Relaxed surfaces of TlYSe2 (R-3m)

Miller indices refer to the conventional cell with roughly a = 4.1 Å, c = 23.1 Å. A slab's termination, or an adsorbate's site, needn't be the most stable one. Unless it was free, the lattice is the bulk crystal's, which may come from another functional.

A (0001) slab (8 Se, 4 Tl and 4 Y atoms), relaxed in r2SCAN+rVV10:
16
Lattice="4.1407 0 0 0 7.1719 0 0 0 30.6851" pbc="T T F"
Tl 0 0.085 8.031
Se 0 2.382 9.928
Se 2.07 5.995 9.886
Y 2.07 1.211 11.501
Y 0 4.762 11.487
Se 2.07 3.61 13.08
Se 0 7.145 13.084
Tl 2.07 5.986 15.316
Tl 0 2.381 15.369
Se 2.07 1.222 17.601
Se 0 4.757 17.606
Y 2.07 3.605 19.199
Y 0 7.156 19.184
Se 0 2.373 20.799
Se 2.07 5.985 20.757
Tl 2.07 1.11 22.655

A (0001) slab (4 Se, 2 Tl and 2 Y atoms), relaxed in r2SCAN+rVV10 with the first 3 atoms held:
8
Lattice="4.1407 0 0 -2.0704 3.586 0 0 0 28.4259" pbc="T T F"
Y 2.07 1.195 11.496
Se 0 0 13.083
Tl 0 2.391 15.343
Tl 0 0 7.756
Se 0 2.391 9.793
Se 2.07 1.195 17.268
Y 0 0 19.035
Se 0 2.391 20.423
